Relaxed structures from a DFT study of Al on W's site at the ⟨100⟩ edge dislocation in W (Im-3m)

They can include metastable forms and reference structures, such as a clean host or a free molecule. Learned potentials proposed many of the starting structures, and made any amorphous part.

The defect in the dipole's cell (AlW587), relaxed in PBEsol with the first 380 atoms held:
588
Lattice="33.445 0 0 0.0809 31.2054 2.2307 0 0 8.9226" pbc="T T T"
W 2.45 0.112 2.232
W 15.821 0.064 2.232
W 5.795 0.27 2.232
W 12.425 0.322 2.232
W 9.115 0.389 2.233
W 17.658 2.068 2.232
W 0.664 2.185 2.232
W 3.999 2.333 2.232
W 14.274 2.309 2.232
W 7.396 2.539 2.232
W 10.779 2.627 2.232
W 22.636 4.068 2.231
W 25.859 4.076 2.231
W 19.402 4.161 2.232
W 29.096 4.163 2.231
W 16.137 4.323 2.232
W 32.348 4.284 2.231
W 2.171 4.414 2.232
W 12.809 4.541 2.233
W 5.481 4.56 2.232
W 8.957 4.834 2.232
W 21.084 6.326 2.231
W 24.266 6.288 2.231
W 27.449 6.329 2.231
W 17.896 6.437 2.232
W 30.641 6.422 2.231
W 0.392 6.541 2.232
W 14.69 6.59 2.232
W 3.595 6.667 2.232
W 11.393 6.681 2.233
W 6.807 6.814 2.232
W 22.718 8.534 2.231
W 25.854 8.534 2.232
W 19.59 8.608 2.232
W 28.993 8.598 2.231
W 16.487 8.743 2.232
W 32.126 8.707 2.232
W 1.792 8.837 2.232
W 13.454 8.913 2.232
W 4.85 8.987 2.232
W 7.802 9.185 2.233
W 10.563 9.183 2.232
W 21.205 10.814 2.231
W 24.3 10.77 2.231
W 27.401 10.803 2.231
W 18.135 10.932 2.232
W 30.495 10.9 2.231
W 0.12 11.032 2.232
W 15.109 11.109 2.232
W 3.159 11.185 2.232
W 12.132 11.34 2.232
W 6.156 11.366 2.233
W 9.147 11.52 2.232
W 22.769 13.034 2.231
W 25.846 13.027 2.231
W 19.71 13.134 2.232
W 28.918 13.105 2.231
W 31.969 13.237 2.232
W 16.683 13.304 2.232
W 1.557 13.392 2.232
W 13.679 13.516 2.232
W 4.576 13.559 2.232
W 7.603 13.698 2.233
W 10.657 13.694 2.232
W 18.22 15.505 2.232
W 33.437 15.603 2.232
W 15.21 15.702 2.232
W 3.022 15.76 2.233
W 6.063 15.893 2.233
W 9.124 15.944 2.233
W 12.184 15.875 2.233
W 1.46 17.969 2.232
W 4.512 18.101 2.233
W 13.72 18.072 2.232
W 7.584 18.179 2.233
W 10.661 18.172 2.233
W 2.935 20.306 2.233
W 6.028 20.403 2.233
W 9.13 20.437 2.233
W 12.224 20.392 2.233
W 4.436 22.608 2.233
W 13.839 22.598 2.232
W 7.576 22.673 2.232
W 10.712 22.672 2.233
W 2.789 24.784 2.233
W 5.981 24.877 2.233
W 9.164 24.918 2.233
W 12.345 24.88 2.233
W 4.334 27.044 2.233
W 14.027 27.045 2.232
W 7.571 27.131 2.233
W 10.794 27.138 2.233
W 2.628 29.161 2.232
W 5.926 29.295 2.233
W 12.462 29.318 2.232
W 9.198 29.371 2.233
W 0.782 0.036 4.463
W 4.119 0.189 4.463
W 14.101 0.205 4.463
W 7.46 0.346 4.463
W 10.766 0.388 4.463
W 32.454 2.115 4.462
W 15.971 2.182 4.463
W 2.324 2.257 4.463
W 5.684 2.424 4.463
W 12.457 2.529 4.462
W 9.075 2.605 4.463
W 21.022 4.102 4.462
W 27.475 4.113 4.462
W 17.77 4.238 4.462
W 30.719 4.221 4.462
W 0.532 4.348 4.462
W 14.488 4.428 4.463
W 3.808 4.481 4.462
W 7.179 4.674 4.463
W 10.594 4.912 4.462
W 22.674 6.297 4.462
W 25.855 6.3 4.462
W 19.489 6.374 4.462
W 29.042 6.37 4.462
W 16.29 6.512 4.463
W 32.237 6.48 4.462
W 1.988 6.603 4.462
W 5.187 6.731 4.463
W 13.061 6.655 4.463
W 8.479 6.904 4.462
W 24.284 8.525 4.462
W 21.151 8.563 4.462
W 27.423 8.559 4.462
W 30.56 8.65 4.462
W 18.032 8.67 4.462
W 0.24 8.77 4.463
W 14.951 8.826 4.463
W 3.329 8.908 4.463
W 11.968 9.009 4.462
W 6.335 9.067 4.464
W 9.197 9.36 4.463
W 22.75 10.782 4.462
W 25.85 10.777 4.462
W 28.95 10.845 4.462
W 19.666 10.865 4.462
W 16.614 11.014 4.463
W 32.033 10.962 4.462
W 1.644 11.107 4.463
W 13.614 11.212 4.463
W 4.661 11.273 4.463
W 7.637 11.475 4.463
W 10.658 11.481 4.463
W 24.307 13.019 4.462
W 21.236 13.073 4.462
W 27.384 13.057 4.462
W 18.192 13.211 4.462
W 30.446 13.166 4.462
W 0.043 13.313 4.463
W 15.179 13.408 4.463
W 3.068 13.475 4.463
W 6.085 13.639 4.463
W 12.176 13.619 4.463
W 9.13 13.722 4.463
W 31.923 15.524 4.463
W 16.715 15.603 4.463
W 1.507 15.683 4.463
W 4.54 15.831 4.463
W 13.7 15.797 4.463
W 7.59 15.933 4.464
W 10.656 15.926 4.463
W 2.984 18.04 4.463
W 15.238 17.995 4.463
W 12.194 18.133 4.463
W 6.046 18.15 4.464
W 9.123 18.187 4.464
W 13.764 20.341 4.463
W 4.48 20.361 4.463
W 7.579 20.429 4.463
W 10.68 20.424 4.464
W 2.869 22.557 4.463
W 6.007 22.647 4.463
W 12.279 22.643 4.463
W 9.146 22.681 4.463
W 4.387 24.836 4.464
W 7.574 24.906 4.463
W 10.756 24.91 4.463
W 2.711 26.986 4.463
W 5.955 27.093 4.463
W 9.185 27.148 4.463
W 12.408 27.104 4.463
W 4.28 29.231 4.463
W 14.113 29.237 4.463
W 7.566 29.345 4.463
W 10.829 29.363 4.463
W 2.45 0.112 6.693
W 15.821 0.064 6.694
W 5.795 0.27 6.694
W 12.425 0.322 6.694
W 9.115 0.389 6.694
W 17.658 2.068 6.693
W 0.664 2.185 6.693
W 3.999 2.333 6.693
W 14.274 2.309 6.694
W 7.396 2.539 6.694
W 10.779 2.627 6.694
W 22.636 4.068 6.693
W 25.859 4.076 6.693
W 19.402 4.161 6.693
W 29.096 4.163 6.693
W 16.137 4.323 6.693
W 32.348 4.284 6.693
W 2.171 4.414 6.693
W 12.809 4.541 6.694
W 5.481 4.56 6.694
W 8.957 4.834 6.694
W 21.084 6.326 6.693
W 24.266 6.288 6.693
W 27.449 6.329 6.693
W 17.896 6.437 6.693
W 30.641 6.422 6.693
W 0.392 6.541 6.693
W 14.69 6.59 6.693
W 3.595 6.667 6.693
W 11.393 6.681 6.694
W 6.807 6.814 6.693
W 22.718 8.534 6.693
W 25.854 8.534 6.693
W 19.59 8.608 6.693
W 28.993 8.598 6.693
W 16.487 8.743 6.693
W 32.126 8.707 6.693
W 1.792 8.837 6.693
W 13.454 8.913 6.693
W 4.85 8.987 6.694
W 7.802 9.185 6.694
W 10.563 9.183 6.694
W 21.205 10.814 6.693
W 24.3 10.77 6.692
W 27.401 10.803 6.693
W 18.135 10.932 6.693
W 30.495 10.9 6.693
W 0.12 11.032 6.693
W 15.109 11.109 6.693
W 3.159 11.185 6.693
W 12.132 11.34 6.693
W 6.156 11.366 6.694
W 9.147 11.52 6.694
W 22.769 13.034 6.693
W 25.846 13.027 6.693
W 19.71 13.134 6.693
W 28.918 13.105 6.693
W 31.969 13.237 6.693
W 16.683 13.304 6.693
W 1.557 13.392 6.693
W 13.679 13.516 6.694
W 4.576 13.559 6.694
W 7.603 13.698 6.694
W 10.657 13.694 6.694
W 18.22 15.505 6.693
W 33.437 15.603 6.694
W 15.21 15.702 6.693
W 3.022 15.76 6.694
W 6.063 15.893 6.694
W 9.124 15.944 6.694
W 12.184 15.875 6.694
W 1.46 17.969 6.694
W 4.512 18.101 6.694
W 13.72 18.072 6.694
W 7.584 18.179 6.694
W 10.661 18.172 6.694
W 2.935 20.306 6.694
W 6.028 20.403 6.694
W 9.13 20.437 6.694
W 12.224 20.392 6.694
W 4.436 22.608 6.694
W 13.839 22.598 6.694
W 7.576 22.673 6.694
W 10.712 22.672 6.694
W 2.789 24.784 6.694
W 5.981 24.877 6.694
W 9.164 24.918 6.694
W 12.345 24.88 6.694
W 4.334 27.044 6.694
W 14.027 27.045 6.694
W 7.571 27.131 6.694
W 10.794 27.138 6.694
W 2.628 29.161 6.694
W 5.926 29.295 6.694
W 12.462 29.318 6.694
W 9.198 29.371 6.694
W 0.782 0.036 8.924
W 4.119 0.189 8.924
W 14.101 0.205 8.925
W 7.46 0.346 8.925
W 10.766 0.388 8.925
W 32.454 2.115 8.924
W 15.971 2.182 8.924
W 2.324 2.257 8.924
W 5.684 2.424 8.925
W 12.457 2.529 8.924
W 9.075 2.605 8.925
W 21.022 4.102 8.924
W 27.475 4.113 8.924
W 17.77 4.238 8.924
W 30.719 4.221 8.924
W 0.532 4.348 8.924
W 14.488 4.428 8.925
W 3.808 4.481 8.924
W 7.179 4.674 8.924
W 10.594 4.912 8.924
W 22.674 6.297 8.924
W 25.855 6.3 8.924
W 19.489 6.374 8.924
W 29.042 6.37 8.923
W 16.29 6.512 8.924
W 32.237 6.48 8.924
W 1.988 6.603 8.924
W 5.187 6.731 8.925
W 13.061 6.655 8.925
W 8.479 6.904 8.924
W 24.284 8.525 8.924
W 21.151 8.563 8.924
W 27.423 8.559 8.924
W 30.56 8.65 8.924
W 18.032 8.67 8.924
W 0.24 8.77 8.924
W 14.951 8.826 8.924
W 3.329 8.908 8.924
W 11.968 9.009 8.924
W 6.335 9.067 8.925
W 9.196 9.36 8.925
W 22.75 10.782 8.924
W 25.85 10.777 8.924
W 28.95 10.845 8.924
W 19.666 10.865 8.924
W 16.614 11.014 8.925
W 32.033 10.962 8.924
W 1.644 11.107 8.925
W 13.614 11.212 8.924
W 4.661 11.273 8.925
W 7.637 11.475 8.925
W 10.658 11.481 8.925
W 24.307 13.019 8.924
W 21.236 13.073 8.924
W 27.384 13.057 8.924
W 18.192 13.211 8.924
W 30.446 13.166 8.924
W 0.043 13.313 8.925
W 15.179 13.408 8.924
W 3.068 13.475 8.924
W 6.085 13.639 8.925
W 12.176 13.619 8.925
W 9.13 13.722 8.925
W 31.923 15.524 8.924
W 16.715 15.603 8.924
W 1.507 15.683 8.924
W 4.54 15.831 8.924
W 13.7 15.797 8.924
W 7.59 15.933 8.924
W 10.656 15.926 8.924
W 2.984 18.04 8.924
W 15.238 17.995 8.924
W 12.194 18.133 8.924
W 6.046 18.15 8.924
W 9.123 18.187 8.924
W 13.764 20.341 8.924
W 4.48 20.361 8.924
W 7.579 20.429 8.924
W 10.68 20.424 8.924
W 2.869 22.557 8.924
W 6.007 22.647 8.924
W 12.279 22.643 8.924
W 9.146 22.681 8.924
W 4.387 24.836 8.924
W 7.574 24.906 8.924
W 10.756 24.91 8.924
W 2.711 26.986 8.924
W 5.955 27.093 8.924
W 9.185 27.148 8.924
W 12.408 27.104 8.924
W 4.28 29.231 8.924
W 14.113 29.237 8.924
W 7.566 29.345 8.924
W 10.829 29.363 8.924
W 24.235 1.842 2.231
W 20.966 1.9 2.231
W 27.504 1.907 2.231
W 30.798 2.041 2.232
W 21.247 15.331 2.231
W 24.307 15.261 2.231
W 27.369 15.311 2.231
W 30.409 15.446 2.232
W 22.776 17.512 2.23
W 25.83 17.504 2.231
W 28.857 17.644 2.231
W 19.753 17.689 2.231
W 31.874 17.814 2.232
W 16.748 17.903 2.232
W 24.293 19.682 2.236
W 27.281 19.833 2.234
W 21.305 19.859 2.229
W 30.274 20.019 2.232
W 18.325 20.095 2.232
W 33.311 20.176 2.232
W 15.295 20.275 2.232
W 22.887 22.002 2.22
W 25.657 22.011 2.244
W 28.588 22.22 2.232
W 19.986 22.285 2.232
W 31.638 22.371 2.233
W 1.303 22.501 2.232
W 16.947 22.463 2.232
W 26.601 24.406 2.219
W 22.016 24.459 2.249
W 29.832 24.539 2.231
W 18.747 24.614 2.231
W 33.035 24.668 2.234
W 15.538 24.771 2.232
W 24.328 26.366 2.214
W 27.929 26.63 2.232
W 20.66 26.654 2.244
W 31.249 26.791 2.232
W 1.079 26.924 2.232
W 17.309 26.882 2.232
W 22.625 28.632 2.245
W 25.994 28.645 2.226
W 19.174 28.9 2.233
W 29.411 28.862 2.231
W 32.758 29.02 2.231
W 15.776 29.136 2.232
W 24.31 30.828 2.232
W 20.994 30.914 2.233
W 27.621 30.921 2.228
W 17.607 31.143 2.232
W 30.97 31.089 2.232
W 22.603 1.854 4.463
W 25.866 1.858 4.463
W 19.313 1.978 4.461
W 29.147 1.97 4.462
W 24.247 4.062 4.462
W 22.774 15.28 4.462
W 25.84 15.271 4.462
W 19.73 15.409 4.462
W 28.891 15.373 4.462
W 24.303 17.48 4.462
W 21.257 17.584 4.462
W 27.348 17.563 4.462
W 30.364 17.729 4.463
W 18.252 17.798 4.462
W 33.388 17.894 4.462
W 22.782 19.72 4.462
W 25.798 19.726 4.462
W 28.775 19.929 4.462
W 19.82 19.986 4.462
W 31.787 20.101 4.462
W 1.397 20.245 4.463
W 16.817 20.192 4.462
W 24.236 21.854 4.463
W 27.092 22.126 4.462
W 21.471 22.167 4.463
W 30.094 22.3 4.462
W 18.483 22.376 4.463
W 33.186 22.438 4.463
W 15.4 22.538 4.463
W 24.915 24.319 4.464
W 20.372 24.523 4.462
W 28.198 24.471 4.462
W 31.428 24.605 4.463
W 1.187 24.728 4.463
W 17.147 24.695 4.462
W 13.943 24.834 4.463
W 22.704 26.378 4.462
W 26.201 26.541 4.462
W 29.597 26.717 4.462
W 18.972 26.775 4.462
W 32.889 26.859 4.463
W 15.667 26.969 4.463
W 24.322 28.603 4.461
W 20.943 28.723 4.462
W 27.723 28.77 4.462
W 31.092 28.944 4.462
W 17.467 29.023 4.462
W 0.971 29.091 4.463
W 22.657 30.847 4.462
W 25.963 30.854 4.462
W 19.318 31.016 4.462
W 29.299 31.008 4.462
W 32.641 31.167 4.462
W 24.236 1.841 6.692
W 20.966 1.902 6.693
W 27.504 1.907 6.693
W 30.797 2.039 6.693
W 21.247 15.331 6.693
W 24.307 15.261 6.693
W 27.369 15.311 6.693
W 30.409 15.446 6.693
W 22.775 17.512 6.695
W 25.83 17.504 6.693
W 28.857 17.644 6.694
W 19.753 17.689 6.693
W 31.874 17.815 6.692
W 16.748 17.903 6.693
W 24.294 19.682 6.689
W 27.281 19.834 6.69
W 21.305 19.859 6.696
W 30.274 20.019 6.693
W 18.324 20.095 6.693
W 33.311 20.176 6.693
W 15.295 20.275 6.693
W 22.886 22.002 6.706
W 25.656 22.012 6.68
W 28.588 22.22 6.693
W 19.986 22.285 6.692
W 31.638 22.37 6.693
W 1.303 22.501 6.693
W 16.947 22.463 6.693
W 26.602 24.406 6.706
W 22.016 24.46 6.673
W 29.832 24.539 6.693
W 18.748 24.614 6.695
W 33.035 24.668 6.692
W 15.538 24.771 6.693
W 24.329 26.367 6.709
W 27.931 26.63 6.692
W 20.659 26.654 6.68
W 31.249 26.791 6.693
W 1.079 26.924 6.693
W 17.309 26.882 6.693
W 22.625 28.631 6.679
W 25.994 28.646 6.697
W 19.173 28.901 6.691
W 29.412 28.862 6.693
W 32.758 29.02 6.693
W 15.776 29.136 6.693
W 24.31 30.828 6.691
W 20.994 30.914 6.691
W 27.622 30.921 6.696
W 17.606 31.143 6.692
W 30.97 31.089 6.693
W 22.603 1.853 8.922
W 25.866 1.858 8.923
W 19.313 1.978 8.925
W 29.147 1.97 8.924
W 24.247 4.061 8.923
W 22.774 15.28 8.924
W 25.841 15.271 8.923
W 19.731 15.41 8.923
W 28.891 15.373 8.923
W 24.302 17.483 8.923
W 21.258 17.589 8.923
W 27.349 17.563 8.923
W 30.365 17.732 8.924
W 18.252 17.799 8.924
W 33.388 17.895 8.924
W 22.791 19.738 8.924
W 25.799 19.725 8.924
W 28.771 19.935 8.924
W 19.823 19.991 8.924
W 31.788 20.1 8.924
W 1.397 20.245 8.924
W 16.817 20.193 8.924
W 24.294 21.86 8.924
W 27.104 22.136 8.923
W 21.481 22.179 8.924
W 30.107 22.294 8.924
W 18.484 22.375 8.924
W 33.19 22.439 8.924
W 15.4 22.539 8.924
W 20.374 24.525 8.924
Al 24.32 24.469 8.919
W 28.241 24.468 8.924
W 31.433 24.603 8.924
W 1.19 24.728 8.924
W 17.151 24.696 8.924
W 13.943 24.834 8.924
W 22.491 26.493 8.924
W 26.171 26.476 8.923
W 29.603 26.72 8.924
W 18.983 26.779 8.924
W 32.89 26.858 8.924
W 15.669 26.969 8.924
W 24.307 28.611 8.923
W 27.701 28.747 8.923
W 20.917 28.751 8.923
W 31.091 28.946 8.924
W 17.47 29.023 8.924
W 0.971 29.09 8.924
W 22.658 30.844 8.923
W 25.96 30.849 8.923
W 19.311 31.023 8.924
W 29.294 31.004 8.924
W 32.64 31.167 8.924
